Relaxed structures from a DFT study of gaseous ZnCl(OH); name: chloro(hydroxo)zinc

They can include metastable forms and fragments. An ion may have rearranged or come apart. Learned potentials proposed many of the starting structures.

The neutral form of ZnCl(OH) (1 Cl, 1 H, 1 O and 1 Zn atoms, singlet), relaxed in ωB97X-D3(BJ):
4
pbc="F F F"
Zn -0.071 -0.225 -0.447
Cl -0.859 -0.743 -2.306
O 0.682 0.151 1.108
H 0.248 0.818 1.645

The cation of ZnCl(OH) (1 Cl, 1 H, 1 O and 1 Zn atoms, charge +1, doublet), relaxed in ωB97X-D3(BJ):
4
pbc="F F F"
Zn -0.224 -0.3 -0.521
Cl -0.857 -0.72 -2.411
O 0.375 0.075 1.304
H 0.706 0.946 1.629

The anion of ZnCl(OH) (1 Cl, 1 H, 1 O and 1 Zn atoms, charge -1, doublet), relaxed in ωB97X-D3(BJ):
4
pbc="F F F"
Zn -0.815 -0.089 0.725
Cl -0.76 2.042 -0.189
O 0.535 -1.235 0.05
H 1.04 -0.718 -0.586
